Relaxed point defects in MgCd4S5 (I-4)

Each is one defect in a periodic cell, named by the atoms that it adds and removes. Nearby atoms may have rearranged, and its site needn't be the most stable one. Unless it was free, the lattice is the bulk crystal's, which may come from another functional.

Na in place of one Cd atom (Cd19Mg5NaS25, charge +1), relaxed in r2SCAN+rVV10:
50
Lattice="0 9.1811 -5.8092 9.1811 0 -5.8092 -4.5906 -4.5906 -8.7137" pbc="T T T"
Cd 3.717 1.862 -17.405
S -0.054 4.507 -15.977
S 1.847 0.949 -15.945
S 5.489 2.745 -15.84
Cd 2.334 -1.194 -14.825
Mg 4.499 4.487 -14.457
Cd 0.889 2.765 -14.424
S -2.772 5.23 -13.297
S 6.279 5.498 -13.123
S 0.862 -1.886 -12.979
S -0.869 1.664 -13.006
S 2.802 3.584 -13.002
S 5.435 0.087 -12.356
Cd -1.928 3.534 -11.691
Cd 1.89 5.57 -11.704
Cd 1.837 -3.772 -11.561
Mg 0.033 -0.061 -11.589
Cd 7.327 3.731 -11.6
Cd 5.516 7.403 -11.618
Na 5.425 -2.456 -11.485
Cd 3.796 1.894 -11.438
S 6.884 -0.324 -10.872
S -0.004 4.55 -10.348
S -1.763 -0.898 -10.169
S 1.864 0.813 -10.25
S 3.677 6.462 -10.164
S 7.405 8.264 -10.21
S 5.503 3.062 -10.009
S 3.49 -2.954 -9.905
Cd 1.141 2.803 -8.894
Cd 6.339 1.052 -8.76
Cd -0.929 -2.802 -8.699
Cd 2.693 -0.972 -8.653
Cd -2.503 0.991 -8.674
Mg 4.591 4.823 -8.656
Cd 2.682 8.29 -8.75
Cd -0.815 5.944 -8.517
S 4.575 0.047 -7.28
S 8.303 1.713 -7.282
S -0.684 2.08 -7.318
S 2.881 3.749 -7.323
S 0.819 7.326 -7.315
S 0.784 -1.738 -7.164
Mg -0.025 0.201 -5.975
Mg -0.034 9.079 -5.864
Cd 3.576 1.84 -5.785
Cd 1.871 5.527 -5.829
S 1.678 0.908 -4.399
S 0.023 4.629 -4.359
Cd 0.949 2.814 -2.888

Na in place of one Cd atom (Cd39Mg10NaS50, charge -1), relaxed in r2SCAN+rVV10:
100
Lattice="-9.1811 -9.1811 -5.8092 -13.7717 4.5906 -2.9046 9.1811 0 -11.6183" pbc="T T T"
S -11.972 -3.772 -18.995
Cd -11.045 -5.503 -17.476
Cd -5.504 -7.317 -17.42
Cd -7.345 -3.658 -17.432
Mg -9.173 0.007 -17.401
S -9.194 -4.592 -15.977
S -10.896 -0.842 -15.991
S -7.367 0.897 -16.029
S -3.696 -6.376 -15.931
S -5.476 -2.812 -15.925
Cd -2.707 -8.249 -14.508
Na 0.923 -6.455 -14.511
Cd -8.259 -6.433 -14.528
Mg -13.798 -4.601 -14.516
Mg -4.574 -4.596 -14.527
Cd -10.121 -2.706 -14.54
Cd -0.917 -2.742 -14.541
Cd -6.453 -0.928 -14.526
Cd -2.738 0.937 -14.53
S -15.562 -5.516 -13.106
S -6.367 -5.478 -13.13
S -11.988 -3.716 -13.127
S -2.801 -3.708 -13.122
S -4.591 0.002 -13.072
S 4.583 -0.001 -13.071
S -6.373 3.713 -13.138
S -0.941 -7.445 -12.951
S -8.287 -1.796 -13.006
S 0.878 -1.794 -13.005
S -0.875 1.757 -13.017
Cd -5.507 -7.326 -11.612
Cd -1.858 -5.552 -11.631
Cd -11.038 -5.51 -11.625
Cd -16.507 -3.673 -11.649
Cd -7.32 -3.676 -11.622
Cd 1.881 -3.687 -11.627
Cd -12.852 -1.855 -11.637
Cd -3.658 -1.862 -11.625
Cd 5.516 -1.856 -11.609
Mg -9.175 0 -11.63
Mg 0.008 -0.012 -11.617
Cd -5.502 1.875 -11.625
S -7.398 -8.29 -10.216
S -18.345 -4.596 -10.181
S -9.179 -4.595 -10.162
S -0.007 -4.583 -10.171
S -10.965 -0.885 -10.236
S -1.783 -0.885 -10.218
S -7.391 0.896 -10.237
S 1.784 0.89 -10.222
S -12.891 -6.377 -10.111
S -3.726 -6.364 -10.095
S -14.662 -2.807 -10.133
S -5.469 -2.805 -10.115
S 3.712 -2.789 -10.093
S -3.697 2.807 -10.115
Cd -8.254 -6.444 -8.687
Mg -13.788 -4.587 -8.726
Mg -4.603 -4.586 -8.702
Cd -19.311 -2.755 -8.701
Cd -10.105 -2.729 -8.711
Cd -0.927 -2.743 -8.713
Cd -15.644 -0.936 -8.726
Cd -6.439 -0.909 -8.738
Cd 2.726 -0.915 -8.711
Cd -11.917 0.917 -8.731
Cd -2.731 0.933 -8.729
Cd -8.26 2.739 -8.722
S -15.565 -5.472 -7.317
S -6.373 -5.464 -7.304
S -12.009 -3.695 -7.343
S -2.811 -3.703 -7.315
S -13.776 -0.011 -7.284
S -4.583 -0.002 -7.269
S 4.578 0.001 -7.262
S -10.073 -7.392 -7.206
S -17.484 -1.779 -7.213
S -8.29 -1.758 -7.236
S 0.872 -1.781 -7.203
S -10.069 1.782 -7.22
S -0.878 1.786 -7.208
Cd -11.016 -5.473 -5.811
Cd -7.353 -3.653 -5.807
Cd -12.847 -1.856 -5.806
Cd -3.671 -1.855 -5.802
Mg -9.188 -0.002 -5.815
Mg 0.002 0.008 -5.806
Cd -5.519 1.829 -5.787
Cd -14.69 1.852 -5.83
Cd -11.026 3.67 -5.816
S -9.203 -4.531 -4.4
S -10.978 -0.865 -4.416
S -1.786 -0.873 -4.417
S -7.405 0.864 -4.401
S -5.468 -2.807 -4.307
S -12.888 2.794 -4.337
Cd -6.456 -0.948 -2.897
Cd -2.733 0.929 -2.897
Cd -8.266 2.73 -2.902
Mg -13.75 4.581 -2.922

One Cd vacancy (Cd23Mg6S30), relaxed in r2SCAN+rVV10:
59
Lattice="4.5906 4.5906 8.7137 -4.5906 -4.5906 8.7137 9.1811 -9.1811 17.4275" pbc="T T T"
S 0.828 -1.85 4.432
S 1.737 0.834 7.241
S 3.717 -2.834 7.327
Mg -4.539 -4.601 8.756
Cd -1.033 -2.842 8.785
Cd 2.691 -0.994 8.757
S -2.908 -3.623 10.175
S 0.843 -1.85 10.24
S 4.562 -0.002 10.159
Cd -2.033 -5.464 11.543
Cd 1.89 -3.715 11.612
Cd 5.547 -1.818 11.627
Cd 3.591 1.82 11.642
S -0.01 -4.715 12.988
S 1.661 0.842 13.001
S 3.702 -2.755 13.103
S 5.538 -6.177 13.164
Cd 0.962 -6.538 14.507
Cd 2.735 -0.887 14.505
Cd 6.443 0.903 14.535
Mg 4.577 -4.471 14.573
Cd -0.796 -3.19 14.737
S 8.292 -7.525 15.893
S 2.792 -5.453 15.919
S 6.426 -3.685 15.995
S 0.85 -1.803 15.969
S 4.598 -0.045 15.997
Cd 6.987 -5.831 17.112
Cd 3.653 -7.332 17.417
Cd 1.844 -3.655 17.445
Cd 5.501 -1.849 17.527
Mg 9.184 -0.042 17.454
S 1.782 -8.262 18.82
S 7.459 -1.006 18.904
S 5.485 -6.425 18.967
S 3.67 -2.812 18.97
S 9.912 -4.756 19.601
Cd 2.804 -10.043 20.306
Mg 4.625 -4.582 20.348
Cd 6.636 -8.234 20.421
Cd 8.425 -2.804 20.465
S 6.455 -3.784 21.749
S 4.652 -9.146 21.769
S 8.471 -7.364 21.799
S 2.845 -5.496 21.762
Cd 10.984 -3.658 23.032
Cd 5.545 -10.997 23.222
Mg 9.104 -9.181 23.202
Cd 7.361 -5.701 23.231
Cd 3.734 -7.343 23.262
S 9.194 -4.521 24.603
S 7.383 -10.104 24.696
S 5.504 -6.462 24.84
Cd 10.209 -6.315 26.039
Cd 6.534 -8.298 26.272
S 8.426 -7.232 27.56
S 12.018 -5.477 27.552
Mg 9.081 -9.13 28.894
S 6.806 -9.795 29.756
